Relaxed structures from a DFT study of OH on S's site in free-standing monolayer 1T-ZrS2

They can include metastable forms and reference structures, such as a clean host or a free molecule. Learned potentials proposed many of the starting structures, and made any amorphous part.

A slab (HOS71Zr36, charge -1, net moment 2 μB), relaxed in HSE06:
109
Lattice="22.0655 0 0 -11.0328 19.1093 0 0 0 19" pbc="T T F"
S 1.874 1.043 7.861
S 20.195 1.042 7.85
S 0.002 4.285 7.856
S 18.35 4.269 7.947
S 11.033 16.946 7.949
S 5.546 1.077 8.013
S 16.516 1.078 8.011
S 3.713 4.267 7.955
S 1.869 7.449 8.01
S -1.868 7.451 8.015
S -7.353 16.954 8.011
S 7.355 16.952 8.004
S 9.199 1.074 8.081
S 12.863 1.074 8.071
S 7.36 4.258 8.078
S 11.031 4.258 8.094
S 14.704 4.259 8.072
S 5.528 7.43 8.081
S 9.196 7.432 8.111
S 12.866 7.434 8.115
S 16.536 7.431 8.073
S -3.691 10.617 8.072
S -0.001 10.622 8.056
S 3.691 10.616 8.072
S 7.363 10.61 8.092
S 11.033 10.612 8.109
S 14.7 10.612 8.092
S -5.524 13.791 8.079
S -1.842 13.8 8.073
S 1.84 13.8 8.077
S 5.523 13.789 8.069
S 9.2 13.79 8.076
S 12.865 13.791 8.072
S -3.675 16.985 8.059
S -0.001 16.989 8.073
S 3.671 16.984 8.052
Zr 1.877 3.203 9.232
Zr 20.188 3.207 9.222
Zr 11.036 19.069 9.227
Zr 3.679 0 9.379
Zr 18.389 0 9.365
Zr 0.002 6.369 9.372
Zr 11.033 0.001 9.514
Zr 5.53 3.178 9.486
Zr 9.198 3.187 9.527
Zr 12.867 3.187 9.524
Zr 16.535 3.18 9.477
Zr -3.68 6.385 9.479
Zr 3.679 6.381 9.485
Zr 7.354 6.368 9.538
Zr 14.711 6.37 9.534
Zr -1.837 9.556 9.486
Zr 1.836 9.555 9.487
Zr 5.521 9.555 9.524
Zr 16.545 9.558 9.523
Zr -7.355 12.736 9.524
Zr -3.679 12.739 9.513
Zr -0.001 12.74 9.509
Zr 3.679 12.739 9.509
Zr 7.357 12.736 9.521
Zr 11.034 12.741 9.532
Zr -9.182 15.917 9.479
Zr -5.514 15.926 9.489
Zr -1.839 15.925 9.511
Zr 1.838 15.925 9.507
Zr 5.515 15.927 9.482
Zr 9.186 15.918 9.477
Zr -3.678 19.107 9.491
Zr 3.678 19.107 9.483
Zr 11.033 6.372 9.555
Zr 9.198 9.553 9.553
Zr 12.87 9.553 9.553
O 0 2.12 10.187
S 3.559 2.135 10.813
S 18.508 2.134 10.801
S -1.789 5.197 10.804
S 1.792 5.199 10.805
S -9.265 18.145 10.809
S 9.264 18.143 10.798
S 7.323 2.119 10.944
S 14.75 2.119 10.938
S 5.481 5.286 10.938
S 16.587 5.286 10.925
S 0.001 8.435 10.887
S -3.655 8.462 10.94
S 3.66 8.464 10.94
S -1.834 11.663 10.937
S 1.839 11.663 10.941
S -7.369 14.894 10.94
S -3.688 14.871 10.945
S 0.004 14.862 10.948
S 3.692 14.872 10.939
S 7.373 14.895 10.935
S 11.034 14.905 10.931
S -5.563 18.074 10.887
S -1.85 18.053 10.946
S 1.855 18.052 10.936
S 5.569 18.077 10.883
S 11.035 2.118 10.963
S 9.185 5.297 10.975
S 12.885 5.298 10.978
S 7.342 8.488 10.977
S 11.035 8.493 10.997
S 14.726 8.488 10.977
S -5.511 11.68 10.962
S 5.515 11.681 10.953
S 9.192 11.694 10.975
S 12.876 11.693 10.971
H -0.001 2.12 11.15

A slab (HOS71Zr36, charge +1), relaxed in rev-vdW-DF2:
109
Lattice="21.9866 0 0 -10.9933 19.041 0 0 0 19" pbc="T T F"
S 1.865 1.041 7.829
S 20.122 1.041 7.829
S 0 4.27 7.832
S 10.994 16.868 7.946
S 5.533 1.084 7.997
S 16.454 1.084 7.998
S 3.715 4.261 7.952
S 18.272 4.262 7.952
S -1.872 7.424 8.003
S 1.872 7.424 8.003
S 0 10.581 8.045
S -7.332 16.881 7.996
S -3.66 16.923 8.039
S 3.661 16.923 8.04
S 7.332 16.881 7.996
S 9.17 1.078 8.068
S 12.818 1.079 8.069
S 7.339 4.249 8.087
S 14.649 4.249 8.087
S 10.994 4.251 8.113
S 5.516 7.404 8.089
S 9.17 7.409 8.14
S 12.818 7.409 8.14
S 16.471 7.404 8.09
S -3.685 10.574 8.073
S 3.685 10.574 8.073
S 7.346 10.567 8.113
S 10.994 10.568 8.138
S 14.642 10.567 8.113
S -5.509 13.733 8.069
S -1.837 13.747 8.06
S 1.837 13.748 8.06
S 5.509 13.734 8.069
S 9.171 13.735 8.084
S 12.816 13.734 8.083
S 0.001 16.931 8.058
Zr 1.87 3.196 9.215
Zr 20.117 3.196 9.215
Zr 10.994 18.996 9.21
Zr 3.667 -0.001 9.348
Zr 18.32 -0.001 9.348
Zr 0 6.349 9.354
Zr 10.994 0 9.516
Zr 5.51 3.166 9.499
Zr 9.166 3.175 9.546
Zr 12.822 3.175 9.547
Zr 16.478 3.167 9.5
Zr -3.664 6.361 9.504
Zr 3.665 6.362 9.504
Zr -5.499 9.523 9.549
Zr -1.827 9.525 9.493
Zr 1.827 9.525 9.493
Zr 5.5 9.523 9.549
Zr -7.327 12.689 9.545
Zr -3.664 12.694 9.518
Zr 0 12.696 9.507
Zr 3.664 12.694 9.518
Zr 7.328 12.689 9.545
Zr -9.146 15.859 9.496
Zr -5.488 15.869 9.485
Zr -1.829 15.866 9.504
Zr 1.83 15.866 9.504
Zr 5.489 15.87 9.486
Zr 9.147 15.859 9.497
Zr -3.662 19.034 9.486
Zr 3.663 19.035 9.487
Zr 7.329 6.347 9.57
Zr 10.994 6.349 9.6
Zr 14.659 6.347 9.571
Zr 9.163 9.519 9.599
Zr 12.824 9.519 9.599
Zr 10.994 12.694 9.566
O 0.001 2.116 10.192
S 3.539 2.122 10.812
S 18.449 2.122 10.812
S -1.776 5.174 10.816
S 1.777 5.175 10.816
S -9.231 18.087 10.809
S 9.232 18.087 10.81
S 0 8.398 10.898
S -5.552 18.015 10.891
S 5.553 18.015 10.892
S 7.291 2.103 10.961
S 10.993 2.104 10.99
S 14.696 2.104 10.962
S 5.453 5.262 10.966
S 9.147 5.272 11.024
S 12.84 5.272 11.024
S 16.534 5.262 10.967
S -3.636 8.435 10.966
S 3.637 8.435 10.966
S 7.309 8.458 11.024
S 14.679 8.459 11.025
S -5.488 11.643 10.991
S -1.827 11.623 10.958
S 1.828 11.623 10.958
S 5.489 11.642 10.991
S 9.155 11.658 11.021
S 12.833 11.658 11.021
S -7.338 14.849 10.96
S -3.674 14.823 10.954
S 0 14.811 10.958
S 3.675 14.822 10.955
S 7.339 14.849 10.96
S 10.994 14.862 10.961
S -1.847 17.986 10.953
S 1.847 17.986 10.954
S 10.994 8.463 11.052
H 0.001 2.113 11.171

A slab (HOS71Zr36, net moment 1 μB), relaxed in rev-vdW-DF2:
109
Lattice="21.9866 0 0 -10.9933 19.041 0 0 0 19" pbc="T T F"
S 1.865 1.038 7.829
S 20.12 1.039 7.83
S 0 4.27 7.831
S 3.709 4.258 7.932
S 18.277 4.257 7.932
S 10.993 16.872 7.931
S 5.53 1.079 7.989
S 16.456 1.079 7.989
S -1.868 7.423 7.989
S 1.866 7.424 7.99
S -0.001 10.582 8.026
S -1.837 13.749 8.048
S 1.836 13.749 8.048
S -7.33 16.886 7.989
S -3.661 16.923 8.025
S 0 16.93 8.048
S 3.66 16.923 8.026
S 7.329 16.886 7.99
S 9.168 1.073 8.054
S 12.818 1.073 8.054
S 7.337 4.246 8.064
S 10.993 4.246 8.08
S 14.649 4.246 8.064
S 5.513 7.404 8.064
S 9.166 7.408 8.107
S 12.819 7.408 8.107
S 16.473 7.404 8.064
S -3.682 10.577 8.054
S 3.681 10.577 8.055
S 7.341 10.571 8.08
S 10.993 10.571 8.107
S 14.644 10.57 8.08
S -5.507 13.737 8.054
S 5.506 13.737 8.055
S 9.169 13.737 8.064
S 12.817 13.737 8.063
Zr 1.871 3.197 9.215
Zr 20.114 3.196 9.215
Zr 10.993 18.996 9.214
Zr 3.665 -0.001 9.354
Zr 18.321 -0.001 9.354
Zr -0.001 6.348 9.354
Zr 10.993 0 9.504
Zr 5.51 3.166 9.483
Zr 9.165 3.175 9.525
Zr 12.82 3.175 9.526
Zr 16.474 3.167 9.483
Zr 7.328 6.346 9.542
Zr 14.657 6.347 9.543
Zr -3.666 6.363 9.484
Zr 3.666 6.362 9.484
Zr -1.829 9.524 9.479
Zr 1.828 9.524 9.479
Zr 5.5 9.523 9.526
Zr 16.485 9.523 9.526
Zr -3.665 12.693 9.504
Zr 0 12.696 9.497
Zr 3.664 12.694 9.505
Zr 7.328 12.689 9.526
Zr 10.992 12.694 9.542
Zr 14.658 12.689 9.526
Zr -9.149 15.858 9.482
Zr -5.492 15.868 9.478
Zr -1.831 15.866 9.496
Zr 1.83 15.866 9.496
Zr 5.491 15.868 9.479
Zr 9.148 15.859 9.483
Zr -3.663 19.035 9.478
Zr 3.663 19.035 9.479
Zr 10.993 6.349 9.566
Zr 9.163 9.519 9.566
Zr 12.823 9.519 9.566
O 0 2.115 10.193
S 3.544 2.125 10.811
S 18.443 2.125 10.811
S -1.781 5.18 10.811
S 1.78 5.179 10.811
S -9.231 18.082 10.81
S 9.23 18.082 10.81
S 5.458 5.267 10.948
S 16.528 5.266 10.948
S 0 8.402 10.89
S -1.829 11.622 10.947
S 1.828 11.622 10.947
S -3.675 14.819 10.946
S 3.674 14.819 10.947
S 10.993 14.854 10.947
S -5.55 18.013 10.889
S -1.846 17.986 10.946
S 1.845 17.987 10.947
S 5.549 18.013 10.89
S 7.293 2.108 10.956
S 10.993 2.107 10.974
S 14.694 2.108 10.956
S 9.148 5.275 10.998
S 12.838 5.276 10.998
S -3.641 8.435 10.956
S 3.64 8.435 10.956
S 7.311 8.458 10.998
S 10.993 8.462 11.027
S 14.675 8.458 10.998
S -5.49 11.64 10.974
S 5.489 11.64 10.974
S 9.156 11.653 10.998
S 12.83 11.653 10.998
S -7.341 14.844 10.955
S -0.001 14.81 10.955
S 7.34 14.844 10.956
H 0.004 2.116 11.171

A slab (HOS71Zr36, charge -1), relaxed in rev-vdW-DF2:
109
Lattice="21.9866 0 0 -10.9933 19.041 0 0 0 19" pbc="T T F"
S 20.083 1.016 7.611
S 16.456 1.053 7.718
S 14.657 4.224 7.73
S 18.35 4.216 7.709
S 12.824 7.401 7.732
S 16.505 7.396 7.735
S 10.989 10.578 7.731
S 14.664 10.581 7.736
S 9.154 13.753 7.727
S 12.827 13.769 7.733
S 7.306 16.9 7.716
S 10.994 16.958 7.705
S 1.899 1.094 7.781
S 5.518 1.066 7.78
S 9.155 1.051 7.787
S 12.814 1.05 7.763
S 7.309 4.217 7.793
S 10.988 4.22 7.758
S 0.065 4.27 7.782
S -1.821 7.418 7.762
S 1.85 7.419 7.78
S 5.474 7.394 7.793
S 9.144 7.395 7.754
S -3.654 10.583 7.76
S 0.012 10.58 7.788
S 3.655 10.576 7.786
S 7.316 10.578 7.756
S 1.829 13.749 7.784
S 5.483 13.746 7.761
S -5.486 13.758 7.76
S -1.825 13.756 7.781
S -7.31 16.929 7.76
S -3.656 16.934 7.787
S -0.004 16.924 7.784
S 3.652 16.919 7.765
S 3.572 4.178 7.916
Zr 18.318 -0.002 9.127
Zr -0.018 0.104 9.137
Zr -1.751 3.107 9.139
Zr 3.649 0.039 9.216
Zr 10.985 0.004 9.236
Zr 14.653 0.001 9.216
Zr 9.132 3.17 9.229
Zr 12.821 3.173 9.206
Zr 16.513 3.173 9.157
Zr -3.634 6.317 9.183
Zr 0.026 6.314 9.216
Zr 7.31 6.336 9.232
Zr 10.99 6.343 9.189
Zr 14.67 6.342 9.175
Zr -5.487 9.515 9.188
Zr -1.821 9.503 9.226
Zr 5.48 9.498 9.228
Zr 9.155 9.52 9.188
Zr 12.826 9.521 9.18
Zr -7.329 12.706 9.187
Zr -3.667 12.692 9.219
Zr -0.004 12.686 9.242
Zr 3.664 12.685 9.235
Zr 7.327 12.692 9.203
Zr 10.995 12.708 9.172
Zr -9.172 15.909 9.179
Zr -5.506 15.886 9.225
Zr -1.841 15.867 9.242
Zr 1.828 15.865 9.229
Zr 5.495 15.863 9.214
Zr 9.172 15.889 9.153
Zr 7.313 0.007 9.265
Zr 5.435 3.167 9.265
Zr 3.63 6.298 9.266
Zr 1.83 9.503 9.265
Zr 1.702 3.098 9.546
O -0.129 2.041 9.894
S 14.682 2.127 10.641
S 18.364 2.105 10.596
S -1.838 5.209 10.635
S 12.835 5.297 10.642
S 16.496 5.273 10.627
S -3.675 8.437 10.649
S 10.999 8.467 10.638
S 14.657 8.456 10.632
S 9.172 11.642 10.64
S 12.819 11.639 10.631
S -7.357 14.813 10.647
S 7.352 14.825 10.638
S 10.982 14.823 10.623
S -9.233 18.017 10.633
S 5.516 17.993 10.637
S 9.174 18.022 10.594
S 7.35 2.115 10.707
S 11.008 2.124 10.674
S 5.512 5.298 10.716
S 9.175 5.298 10.668
S -0.015 8.473 10.691
S 3.674 8.481 10.707
S 7.343 8.471 10.668
S -5.512 11.628 10.651
S -1.843 11.635 10.68
S 1.835 11.647 10.696
S 5.512 11.645 10.672
S -3.671 14.8 10.68
S 0.003 14.811 10.69
S 3.672 14.815 10.678
S -5.495 17.964 10.691
S -1.822 17.979 10.697
S 1.841 17.987 10.679
S 3.762 2.019 10.772
S 1.797 5.421 10.772
H 1.601 3.04 11.389
